Cubic CuAu3I4 from first principles

CuAu3I4 was derived from AgAt (F-43m; itself a constructed crystal) by replacing Ag by Cu, then replacing At by I, then replacing 75% of the Cu by Au in an ordered pattern.

Method
Our DFT code relaxed the cell in r2SCAN, with our DFT code's soft PAW datasets, plane waves to 500 eV, Gaussian smearing of 0.02 eV. That geometry also served for the hybrid HSE06 (our DFT code) and PBEsol+SOC (VASP). A copy was also relaxed with PBEsol (our DFT code).

Computing times, on virtual CPUs of a shared AMD EPYC server
Method | k-points | One run
r2SCAN (our DFT code) | 5×5×5 | 42 s on 1 CPU
r2SCAN (VASP) | 5×5×5 | not given
PBEsol (our DFT code) | 5×5×5 | 22 s on 1 CPU
PBEsol+SOC (VASP) | 5×5×5 | not given
rSCAN (VASP) | 5×5×5 | not given
HSE06 (our DFT code) | 3×3×3 | 34 s on 2 CPUs
B3LYP (our DFT code) | 3×3×3 | 42 s on 2 CPUs
One run is the wall time to compute the 8-atom cell from scratch, at fixed geometry with those k-points, plus any analysis of its bands, orbitals and charges, which differs between methods.

The formation energy's elemental references include the I2 molecule.

Structure
data_CuAu3I4
_symmetry_space_group_name_H-M 'P-43m'
_symmetry_Int_Tables_number 215
_cell_length_a 6.35
_cell_length_b 6.35
_cell_length_c 6.35
_cell_angle_alpha 90
_cell_angle_beta 90
_cell_angle_gamma 90
loop_
_atom_site_label
_atom_site_fract_x
_atom_site_fract_y
_atom_site_fract_z
Au1 0 0 0.5
Cu1 0.5 0.5 0.5
I1 0.2624 0.2624 0.7376

Cu has 4 I at 2.61 Å; Au has 4 I at 2.80 Å.

Properties
Property | Method and value
Band gap (eV) | r2SCAN gives 0.33, HSE06 gives 1.12, PBEsol gives 0.00, PBEsol+SOC gives 0.00
Formation energy (eV/atom) | r2SCAN gives −0.094, PBEsol gives −0.088
Volume per atom (Å³) | r2SCAN gives 32.01, PBEsol gives 30.73
Bulk modulus (GPa) | PBEsol gives 47
Harmonic-mean electron mass (m_e) | r2SCAN gives 0.060
Harmonic-mean hole mass (m_e) | r2SCAN gives 0.17

In r2SCAN the gap is direct in this ordered cell; the valence edge is mainly I p and Au d; the conduction edge is mainly Au s and I s.

Stability
At 0 K, PBEsol finds no imaginary vibration at the zone centre, though N12 in the program VASP finds a vibration that is very soft or unstable.